Relaxed structures: C2/m Nb6C5(021) on I-42d AgGaSe2(101)

2 cells of Nb6C5(021) on 2 of AgGaSe2(101), with [1-12] along [11-1]; the film is strained by +0.6% and −3.2% in the plane and +0.9% along its normal. The learned potential PET-MAD placed the film on the substrate, for up to three pairs of terminations. DFT then relaxed up to 6 Å on each side of the interface, with the rest of the substrate held and the rest of the film rigid, and the same atoms of each slab alone.

The interface (20 Ag, 40 C, 20 Ga, 48 Nb and 40 Se atoms), relaxed in r2SCAN+rVV10:
168
Lattice="-2.9908 6.2408 0 -8.9723 -6.2408 0 0 0 53.76" pbc="T T F"
Se -8.079 0.16 7.253
Se -2.098 0.16 7.253
Ag -6.172 -1.287 7.799
Ag -3.182 4.954 7.799
Ag -9.279 -4.776 8.586
Ag -6.289 1.465 8.586
Se -10.332 -2.358 9.079
Se -4.35 -2.357 9.079
Ga -8.891 -0.385 9.414
Ga -2.909 -0.385 9.414
Se -7.261 -4.753 10.188
Se -4.271 1.488 10.188
Ga -5.976 -2.797 10.829
Ga -2.985 3.444 10.829
Se -7.48 -0.981 11.313
Se -1.499 -0.981 11.313
Ag -8.972 -5.225 12.134
Ag -5.981 1.016 12.134
Se -7.661 2.934 12.79
Se -1.679 2.934 12.79
Ag -8.972 -1.388 13.446
Ag -2.991 -1.388 13.446
Se -10.468 0.619 14.264
Se -4.486 0.619 14.264
Ga -5.981 -3.792 14.759
Ga -2.991 2.449 14.759
Se -7.293 -1.873 15.415
Se -4.302 4.367 15.415
Ga -8.972 -6.196 16.071
Ga -5.981 0.045 16.071
Se -7.477 1.875 16.566
Se -1.495 1.875 16.566
Ag -8.972 -2.359 17.384
Ag -5.981 3.882 17.384
Se -10.652 -0.44 18.04
Se -4.67 -0.44 18.04
Ag -8.972 1.478 18.696
Ag -2.991 1.478 18.696
Se -7.477 -2.756 19.514
Se -4.486 3.485 19.514
Ga -5.982 -0.925 20.009
Ga -2.991 5.315 20.009
Se -7.293 0.993 20.665
Se -1.311 0.993 20.665
Ga -8.972 -3.329 21.321
Ga -5.981 2.912 21.321
Se -10.468 -1.499 21.816
Se -4.486 -1.499 21.816
Ag -8.972 0.508 22.634
Ag -2.991 0.508 22.634
Se -7.661 -3.814 23.29
Se -4.67 2.426 23.29
Ag -5.981 -1.896 23.946
Ag -2.991 4.345 23.946
Se -7.477 0.111 24.764
Se -1.495 0.111 24.764
Ga -8.972 -4.3 25.259
Ga -5.981 1.941 25.259
Se -10.284 -2.381 25.915
Se -4.302 -2.381 25.915
Ga -8.972 -0.463 26.571
Ga -2.991 -0.463 26.571
Se -7.477 -4.873 27.066
Se -4.486 1.368 27.066
Ag -3.262 3.567 27.661
Ag -5.941 -2.896 27.94
Se -7.509 -0.816 28.473
Se -1.736 -0.779 28.573
Ag -8.72 -5.354 29.381
Ag -5.756 1.197 29.409
Se -1.571 2.864 29.56
Se -7.531 2.982 30.129
Ga -8.918 -1.705 30.164
Ga -3.158 -1.345 30.439
Se -10.21 -0.087 31.292
Se -3.983 0.704 31.602
Ga -2.695 2.883 31.65
Se -7.837 -3.056 31.789
Ga -8.565 1.456 32.169
Se -4.431 4.55 32.179
Nb -1.527 0.841 33.348
Nb -6.052 -2.146 33.403
C -1.861 2.901 33.439
C -6.432 -0.164 33.504
Nb -11.101 -1.178 33.9
Nb -6.695 1.924 33.985
C -8.57 -5.256 34.051
C -4.108 -2.101 34.06
Nb -8.854 -3.09 34.325
Nb -4.408 0.092 34.342
C -9.231 -0.909 34.639
C -4.743 2.207 34.647
Nb -5.178 4.362 34.971
Nb -9.669 1.262 35.056
C -6.892 -2.775 35.248
C -2.411 0.329 35.194
Nb -7.354 -0.64 35.507
Nb -2.849 2.479 35.463
C -3.056 4.662 35.806
C -7.56 1.559 35.856
Nb -4.892 -2.566 36.134
Nb -0.41 0.522 36.093
Nb -10.024 -1.252 36.78
Nb -5.529 1.876 36.792
C -10.355 0.856 37.015
C -5.859 3.98 37.009
Nb -7.607 -3.192 37.333
Nb -3.109 -0.08 37.314
C -8.016 -1.043 37.599
C -3.519 2.074 37.578
Nb -8.282 1.115 37.793
Nb -3.785 4.226 37.754
C -5.691 -2.944 38.188
C -1.199 0.17 38.174
Nb -6.077 -0.765 38.573
Nb -1.591 2.357 38.566
C -10.837 -1.728 38.774
C -6.351 1.393 38.774
Nb -11.239 0.419 39.007
Nb -6.753 3.54 39.007
C -8.484 -3.636 39.35
C -3.998 -0.516 39.35
Nb -8.835 -1.544 39.594
Nb -4.348 1.577 39.594
Nb -6.476 -3.293 40.277
Nb -1.99 -0.172 40.277
C -6.825 -1.2 40.522
C -2.339 1.92 40.522
Nb -7.063 0.982 40.864
Nb -2.577 4.103 40.864
C -8.96 -6.231 41.099
C -4.474 -3.11 41.099
Nb -9.234 -4.066 41.312
Nb -4.748 -0.946 41.312
C -9.618 -1.883 41.684
C -5.132 1.238 41.684
Nb -10.008 0.293 42.077
Nb -5.522 3.413 42.077
C -7.299 -3.789 42.282
C -2.813 -0.668 42.282
Nb -7.688 -1.638 42.545
Nb -3.202 1.482 42.545
C -7.936 0.554 42.887
C -3.45 3.675 42.887
Nb -5.295 -3.569 43.069
Nb -0.809 -0.448 43.069
Nb -10.394 -2.239 43.732
Nb -5.908 0.881 43.732
C -10.75 -0.115 44.048
C -6.264 3.006 44.048
Nb -7.963 -4.169 44.377
Nb -3.476 -1.049 44.377
C -8.434 -2.041 44.671
C -3.948 1.08 44.671
Nb -8.627 0.186 44.845
Nb -4.141 3.307 44.845
C -6.07 -3.91 45.256
C -1.584 -0.79 45.256
Nb -6.431 -1.75 45.379
Nb -1.945 1.37 45.379
Nb -11.625 -0.484 45.898
C -6.732 0.405 45.891
Nb -7.139 2.636 45.898
C -2.246 3.525 45.891
C -8.998 -4.637 46.324
C -4.512 -1.517 46.324
Nb -9.299 -2.656 46.508
Nb -4.813 0.465 46.508

The strained slab of C2/m Nb6C5(021) alone (40 C and 48 Nb atoms), relaxed in r2SCAN+rVV10:
88
Lattice="-2.9908 6.2408 0 -8.9723 -6.2408 0 0 0 26.88" pbc="T T F"
Nb -6.062 -2.17 6.889
Nb -1.576 0.95 6.889
C -6.333 -0.176 7.008
C -1.847 2.944 7.009
C -8.595 -5.242 7.47
C -4.109 -2.121 7.47
Nb -11.172 -1.219 7.489
Nb -6.686 1.902 7.489
Nb -8.865 -3.076 7.89
Nb -4.379 0.044 7.89
C -9.268 -0.923 8.148
C -4.782 2.198 8.148
Nb -9.699 1.24 8.521
Nb -5.212 4.36 8.521
C -6.913 -2.792 8.738
C -2.427 0.328 8.738
Nb -7.355 -0.638 8.992
Nb -2.869 2.482 8.992
C -7.584 1.541 9.341
C -3.098 4.662 9.341
Nb -4.925 -2.585 9.615
Nb -0.438 0.535 9.615
Nb -10.05 -1.272 10.309
Nb -5.563 1.848 10.309
C -10.37 0.846 10.51
C -5.884 3.967 10.51
Nb -7.63 -3.201 10.838
Nb -3.143 -0.081 10.838
C -8.041 -1.056 11.097
C -3.555 2.064 11.097
Nb -8.31 1.097 11.284
Nb -3.824 4.218 11.284
C -5.713 -2.954 11.677
C -1.227 0.166 11.677
Nb -6.107 -0.77 12.076
Nb -1.621 2.35 12.076
C -10.866 -1.735 12.283
C -6.38 1.385 12.283
Nb -11.268 0.412 12.515
Nb -6.782 3.532 12.515
C -8.513 -3.644 12.858
C -4.027 -0.524 12.858
Nb -8.864 -1.551 13.102
Nb -4.377 1.569 13.102
Nb -6.505 -3.3 13.785
Nb -2.019 -0.18 13.785
C -6.854 -1.208 14.03
C -2.368 1.913 14.03
Nb -7.092 0.974 14.373
Nb -2.606 4.095 14.373
C -4.503 -3.118 14.607
C -0.017 0.003 14.607
Nb -9.263 -4.074 14.82
Nb -4.777 -0.953 14.82
C -9.647 -1.89 15.192
C -5.161 1.23 15.192
Nb -10.038 0.285 15.585
Nb -5.551 3.405 15.585
C -7.328 -3.796 15.79
C -2.842 -0.676 15.79
Nb -7.717 -1.645 16.053
Nb -3.231 1.475 16.053
C -7.965 0.547 16.395
C -3.479 3.667 16.395
Nb -5.324 -3.576 16.577
Nb -0.838 -0.456 16.577
Nb -10.423 -2.247 17.24
Nb -5.937 0.874 17.24
C -10.779 -0.122 17.557
C -6.293 2.998 17.557
Nb -7.992 -4.177 17.886
Nb -3.505 -1.056 17.886
C -8.463 -2.048 18.179
C -3.977 1.072 18.179
Nb -8.656 0.179 18.353
Nb -4.17 3.299 18.353
C -6.099 -3.918 18.764
C -1.613 -0.797 18.764
Nb -6.46 -1.758 18.887
Nb -1.974 1.363 18.887
Nb -11.654 -0.492 19.407
C -6.761 0.397 19.399
Nb -7.168 2.628 19.407
C -2.275 3.518 19.399
C -9.027 -4.645 19.832
C -4.541 -1.524 19.832
Nb -9.328 -2.663 20.016
Nb -4.842 0.457 20.016

The interface (20 Ag, 40 C, 20 Ga, 48 Nb and 40 Se atoms), relaxed in r2SCAN+rVV10:
168
Lattice="-2.9908 6.2408 0 -8.9723 -6.2408 0 0 0 53.76" pbc="T T F"
Se -10.371 -2.275 7.256
Se -4.39 -2.275 7.256
Se -7.354 -4.644 8.077
Se -4.364 1.597 8.077
Ga -9.325 -0.515 8.346
Ga -3.344 -0.515 8.346
Ga -5.98 -2.857 8.931
Ga -2.99 3.384 8.931
Se -7.338 -0.884 9.561
Se -1.356 -0.884 9.561
Ag -8.812 -5.023 10.232
Ag -5.821 1.218 10.232
Se -7.69 2.935 10.951
Se -1.709 2.935 10.951
Ag -8.972 -1.395 11.571
Ag -2.991 -1.395 11.571
Se -10.468 0.619 12.426
Se -4.486 0.619 12.426
Ga -5.981 -3.792 12.921
Ga -2.991 2.449 12.921
Se -7.293 -1.873 13.577
Se -4.302 4.367 13.577
Ga -8.972 -6.196 14.234
Ga -5.981 0.045 14.234
Se -7.477 1.875 14.728
Se -1.495 1.875 14.728
Ag -8.972 -2.359 15.546
Ag -5.981 3.882 15.546
Se -10.652 -0.44 16.202
Se -4.67 -0.44 16.202
Ag -8.972 1.478 16.859
Ag -2.991 1.478 16.859
Se -7.477 -2.756 17.676
Se -4.486 3.485 17.676
Ga -5.982 -0.925 18.171
Ga -2.991 5.315 18.171
Se -7.293 0.993 18.827
Se -1.311 0.993 18.827
Ga -8.972 -3.329 19.484
Ga -5.981 2.912 19.484
Se -10.468 -1.499 19.978
Se -4.486 -1.499 19.978
Ag -8.972 0.508 20.796
Ag -2.991 0.508 20.796
Se -7.661 -3.814 21.452
Se -4.67 2.426 21.452
Ag -5.981 -1.896 22.108
Ag -2.991 4.345 22.108
Se -7.477 0.111 22.926
Se -1.495 0.111 22.926
Ga -8.972 -4.3 23.421
Ga -5.981 1.941 23.421
Se -10.284 -2.381 24.077
Se -4.302 -2.381 24.077
Ga -8.972 -0.463 24.733
Ga -2.991 -0.463 24.733
Se -7.477 -4.873 25.228
Se -4.486 1.368 25.228
Ag -5.981 -2.866 26.046
Ag -2.991 3.374 26.046
Se -7.661 -0.948 26.702
Se -1.679 -0.948 26.702
Ag -8.928 -5.319 27.399
Ag -5.829 0.818 27.448
Se -7.294 2.981 27.955
Se -1.524 2.882 28.167
Ga -8.963 -1.534 28.677
Ga -2.903 -1.441 28.719
Se -10.101 0.527 29.273
Se -4.408 0.266 29.584
Ga -5.761 -3.746 29.77
Ga -3.045 2.269 29.979
Se -4.174 4.404 30.408
Se -7.565 -2.266 30.534
Se -6.997 2.507 31.472
Ag -11.084 0.25 31.625
Se -1.727 1.426 31.877
Ag -4.463 -1.096 32.026
Ag -7.001 -0.111 31.978
Ag -10.746 -2.312 32.486
Nb -4.33 5.259 33.255
Nb -8.782 2.134 33.361
C -3.999 3.276 33.524
C -8.491 0.142 33.601
Nb -3.661 1.21 33.915
C -7.755 -4.165 33.995
Nb -8.139 -1.948 33.979
C -3.262 -1.044 33.991
Nb -10.467 -0.077 34.373
Nb -5.94 3.03 34.42
C -10.046 -2.223 34.709
C -5.581 0.9 34.652
Nb -9.639 -4.406 35.029
Nb -5.166 -1.269 35.016
C -7.937 2.763 35.219
C -3.467 5.88 35.184
Nb -7.456 0.632 35.522
Nb -3.015 3.751 35.508
C -2.783 1.54 35.804
C -7.272 -1.57 35.851
Nb -6.929 -3.671 36.121
Nb -2.443 -0.583 36.091
Nb -9.287 -1.897 36.822
Nb -4.791 1.233 36.797
C -8.962 -4.01 37.01
C -4.468 -0.88 37.007
Nb -11.708 0.046 37.34
Nb -7.203 3.18 37.331
C -6.8 1.026 37.608
C -2.324 4.138 37.603
Nb -6.534 -1.137 37.795
Nb -2.062 1.983 37.778
C -6.136 -3.32 38.18
C -1.661 -0.199 38.174
Nb -8.742 0.741 38.577
Nb -4.253 3.857 38.574
C -8.467 -1.419 38.782
C -3.98 1.702 38.782
Nb -8.065 -3.566 39.014
Nb -3.579 -0.445 39.014
C -10.82 0.49 39.357
C -6.333 3.611 39.357
Nb -10.469 -1.603 39.601
Nb -5.983 1.518 39.601
Nb -5.35 -2.974 40.284
Nb -0.864 0.146 40.284
C -7.992 1.174 40.529
C -3.506 4.295 40.529
Nb -7.754 -1.008 40.871
Nb -3.268 2.112 40.871
C -7.352 -3.156 41.106
C -2.866 -0.036 41.106
Nb -10.069 0.92 41.319
Nb -5.583 4.04 41.319
C -9.686 -1.264 41.691
C -5.2 1.857 41.691
Nb -9.295 -3.439 42.084
Nb -4.809 -0.319 42.084
C -9.014 -5.598 42.289
C -4.528 -2.478 42.289
Nb -7.129 1.612 42.552
Nb -2.643 4.732 42.552
C -6.881 -0.58 42.894
C -2.395 2.54 42.894
Nb -6.532 -2.698 43.076
Nb -2.046 0.422 43.076
Nb -8.91 -0.907 43.739
Nb -4.423 2.213 43.739
C -8.553 -3.032 44.056
C -4.067 0.089 44.056
Nb -8.35 -5.218 44.384
Nb -3.864 -2.098 44.384
C -10.869 -1.106 44.678
C -6.383 2.015 44.678
Nb -6.19 -0.212 44.852
Nb -1.704 2.908 44.852
C -5.757 -2.357 45.263
C -1.27 0.764 45.263
Nb -8.386 1.724 45.386
Nb -3.9 4.845 45.386
Nb -7.678 -2.662 45.906
C -8.085 -0.431 45.898
Nb -3.192 0.458 45.906
C -3.599 2.69 45.898
C -7.314 -4.75 46.331
C -2.828 -1.629 46.331
Nb -10.004 -0.491 46.515
Nb -5.518 2.63 46.515

The interface (20 Ag, 40 C, 20 Ga, 48 Nb and 40 Se atoms), relaxed in r2SCAN+rVV10:
168
Lattice="-2.9908 6.2408 0 -8.9723 -6.2408 0 0 0 53.76" pbc="T T F"
Se -8.079 0.16 7.064
Se -2.098 0.16 7.064
Ag -6.172 -1.287 7.61
Ag -3.182 4.954 7.61
Ag -9.279 -4.776 8.397
Ag -6.289 1.465 8.397
Se -10.332 -2.358 8.89
Se -4.35 -2.357 8.89
Ga -8.891 -0.385 9.225
Ga -2.909 -0.385 9.225
Se -7.261 -4.753 9.999
Se -4.271 1.488 9.999
Ga -5.976 -2.797 10.64
Ga -2.985 3.444 10.64
Se -7.48 -0.981 11.124
Se -1.499 -0.981 11.124
Ag -8.972 -5.225 11.945
Ag -5.981 1.016 11.945
Se -7.661 2.934 12.601
Se -1.679 2.934 12.601
Ag -8.972 -1.388 13.258
Ag -2.991 -1.388 13.258
Se -10.468 0.619 14.075
Se -4.486 0.619 14.075
Ga -5.981 -3.792 14.57
Ga -2.991 2.449 14.57
Se -7.293 -1.873 15.226
Se -4.302 4.367 15.226
Ga -8.972 -6.196 15.883
Ga -5.981 0.045 15.883
Se -7.477 1.875 16.377
Se -1.495 1.875 16.377
Ag -8.972 -2.359 17.195
Ag -5.981 3.882 17.195
Se -10.652 -0.44 17.851
Se -4.67 -0.44 17.851
Ag -8.972 1.478 18.508
Ag -2.991 1.478 18.508
Se -7.477 -2.756 19.325
Se -4.486 3.485 19.325
Ga -5.982 -0.925 19.82
Ga -2.991 5.315 19.82
Se -7.293 0.993 20.476
Se -1.311 0.993 20.476
Ga -8.972 -3.329 21.133
Ga -5.981 2.912 21.133
Se -10.468 -1.499 21.627
Se -4.486 -1.499 21.627
Ag -8.972 0.508 22.445
Ag -2.991 0.508 22.445
Se -7.661 -3.814 23.101
Se -4.67 2.426 23.101
Ag -5.981 -1.896 23.758
Ag -2.991 4.345 23.758
Se -7.477 0.111 24.575
Se -1.495 0.111 24.575
Ga -8.972 -4.3 25.07
Ga -5.981 1.941 25.07
Se -10.284 -2.381 25.726
Se -4.302 -2.381 25.726
Ga -8.972 -0.463 26.383
Ga -2.991 -0.463 26.383
Se -7.477 -4.873 26.877
Se -4.486 1.368 26.877
Ag -6.25 -2.689 27.461
Ag -2.688 3.177 27.938
Se -1.472 -0.95 28.211
Se -7.655 -0.762 28.337
Ag -9.388 -4.805 28.877
Ag -5.602 0.869 29.234
Se -7.541 2.741 29.282
Ga -2.844 -1.934 29.894
Ga -9.079 -1.179 30.211
Se -1.595 3.254 30.357
Se -4.095 -0.301 31.033
Ga -5.615 -3.353 31.39
Se -9.924 0.805 31.377
Se -4.827 2.952 31.538
Se -7.369 -1.648 31.933
Ga -2.318 0.362 32.532
Nb -2.992 3.994 33.026
C -0.43 -0.228 33.144
Nb -7.428 0.825 33.082
C -4.814 -3.338 33.177
Nb -5.1 -1.138 33.522
Nb -9.659 -4.254 33.71
C -10.022 -2.095 33.738
C -5.506 0.978 33.812
Nb -10.444 0.096 34.116
Nb -5.885 3.186 34.14
C -3.208 -0.864 34.326
C -7.712 -3.983 34.372
Nb -8.124 -1.887 34.612
Nb -3.644 1.238 34.747
C -8.346 0.372 34.904
C -3.828 3.485 34.926
Nb -5.74 -3.739 35.178
Nb -1.218 -0.638 35.231
Nb -6.35 0.685 35.9
Nb -1.842 3.796 35.884
C -11.144 -0.328 36.134
C -6.675 2.784 36.129
Nb -8.431 -4.397 36.482
Nb -3.925 -1.288 36.482
C -8.81 -2.223 36.706
C -4.34 0.882 36.74
Nb -9.074 -0.06 36.86
Nb -4.589 3.062 36.899
C -6.497 -4.134 37.292
C -2.012 -1.021 37.313
Nb -6.885 -1.948 37.693
Nb -2.387 1.173 37.698
C -7.165 0.21 37.898
C -2.669 3.332 37.903
Nb -7.577 2.361 38.108
Nb -3.085 5.481 38.113
C -9.288 -4.816 38.475
C -4.802 -1.695 38.475
Nb -9.639 -2.722 38.72
Nb -5.152 0.398 38.72
Nb -7.281 -4.472 39.402
Nb -2.794 -1.351 39.402
C -7.629 -2.379 39.648
C -3.143 0.741 39.648
Nb -7.867 -0.197 39.99
Nb -3.381 2.924 39.99
C -8.269 1.952 40.224
C -3.783 5.072 40.224
Nb -5.552 -2.124 40.438
Nb -1.066 0.996 40.438
C -10.435 -3.065 40.82
C -5.949 0.055 40.82
Nb -10.814 -0.889 41.19
Nb -6.328 2.232 41.19
C -8.096 -4.958 41.397
C -3.61 -1.837 41.397
Nb -8.505 -2.81 41.671
Nb -4.018 0.31 41.671
C -8.736 -0.624 42.005
C -4.25 2.497 42.005
Nb -9.101 1.479 42.228
Nb -4.615 4.599 42.228
Nb -6.719 -0.297 42.859
Nb -2.233 2.823 42.859
C -7.081 1.816 43.145
C -2.595 4.936 43.145
Nb -8.802 -5.339 43.439
Nb -4.316 -2.218 43.439
C -9.195 -3.204 43.796
C -4.709 -0.084 43.796
Nb -9.439 -1.032 43.971
Nb -4.953 2.089 43.971
C -9.879 1.155 44.358
C -5.393 4.276 44.358
Nb -7.246 -2.901 44.864
Nb -2.759 0.22 44.864
C -7.579 -0.731 45.041
Nb -7.878 1.435 45.007
C -3.092 2.389 45.041
Nb -3.391 4.555 45.007
C -5.171 -2.685 45.578
C -0.685 0.435 45.578
Nb -10.017 -3.711 45.66
Nb -5.53 -0.59 45.66
Nb -10.751 0.716 46.248
Nb -6.265 3.836 46.248
C -8.114 -3.633 46.608
C -3.627 -0.512 46.608

The strained slab of C2/m Nb6C5(021) alone (40 C and 48 Nb atoms), relaxed in r2SCAN+rVV10:
88
Lattice="-2.9908 6.2408 0 -8.9723 -6.2408 0 0 0 26.88" pbc="T T F"
Nb -7.488 0.893 6.685
Nb -3.002 4.013 6.685
C -4.812 -3.338 6.796
C -0.326 -0.218 6.797
Nb -9.736 -4.374 7.343
C -10.052 -2.151 7.294
Nb -5.25 -1.254 7.343
C -5.566 0.969 7.294
Nb -10.425 0.041 7.796
Nb -5.939 3.162 7.796
C -7.784 -4.03 7.937
C -3.298 -0.91 7.937
Nb -8.179 -1.942 8.281
Nb -3.693 1.179 8.281
C -8.36 0.325 8.518
C -3.874 3.446 8.518
Nb -5.789 -3.762 8.793
Nb -1.303 -0.642 8.793
Nb -6.372 0.652 9.492
Nb -1.885 3.772 9.492
C -11.189 -0.356 9.725
C -6.703 2.764 9.725
Nb -8.471 -4.428 10.098
Nb -3.985 -1.307 10.098
C -8.841 -2.236 10.299
C -4.355 0.885 10.299
Nb -9.089 -0.065 10.492
Nb -4.603 3.055 10.492
C -6.51 -4.152 10.901
C -2.024 -1.031 10.901
Nb -6.896 -1.962 11.29
Nb -2.409 1.159 11.289
C -7.179 0.199 11.494
C -2.693 3.32 11.494
Nb -7.596 2.345 11.723
Nb -3.11 5.465 11.723
C -9.312 -4.825 12.076
C -4.826 -1.705 12.076
Nb -9.663 -2.732 12.321
Nb -5.177 0.388 12.321
Nb -7.305 -4.482 13.003
Nb -2.819 -1.361 13.003
C -7.653 -2.389 13.249
C -3.167 0.732 13.249
Nb -7.891 -0.207 13.591
Nb -3.405 2.914 13.591
C -8.293 1.942 13.825
C -3.807 5.062 13.825
Nb -5.577 -2.134 14.039
Nb -1.09 0.986 14.039
C -10.46 -3.075 14.421
C -5.973 0.045 14.421
Nb -10.838 -0.899 14.791
Nb -6.352 2.222 14.791
C -8.121 -4.967 14.998
C -3.635 -1.847 14.998
Nb -8.529 -2.82 15.272
Nb -4.043 0.3 15.272
C -8.761 -0.634 15.605
C -4.275 2.487 15.605
Nb -9.125 1.469 15.83
Nb -4.639 4.59 15.83
Nb -6.743 -0.307 16.46
Nb -2.257 2.813 16.46
C -7.105 1.806 16.746
C -2.619 4.926 16.746
Nb -8.826 -5.348 17.04
Nb -4.34 -2.228 17.04
C -9.219 -3.214 17.397
C -4.733 -0.094 17.397
Nb -9.464 -1.042 17.572
Nb -4.978 2.079 17.572
C -9.903 1.145 17.959
C -5.417 4.266 17.959
Nb -7.27 -2.91 18.465
Nb -2.784 0.21 18.465
C -7.603 -0.741 18.642
Nb -7.902 1.425 18.608
C -3.117 2.379 18.642
Nb -3.416 4.545 18.608
C -5.195 -2.695 19.179
C -0.709 0.425 19.179
Nb -10.041 -3.721 19.261
Nb -5.555 -0.6 19.261
Nb -10.776 0.706 19.849
Nb -6.289 3.827 19.849
C -8.138 -3.643 20.209
C -3.652 -0.522 20.209
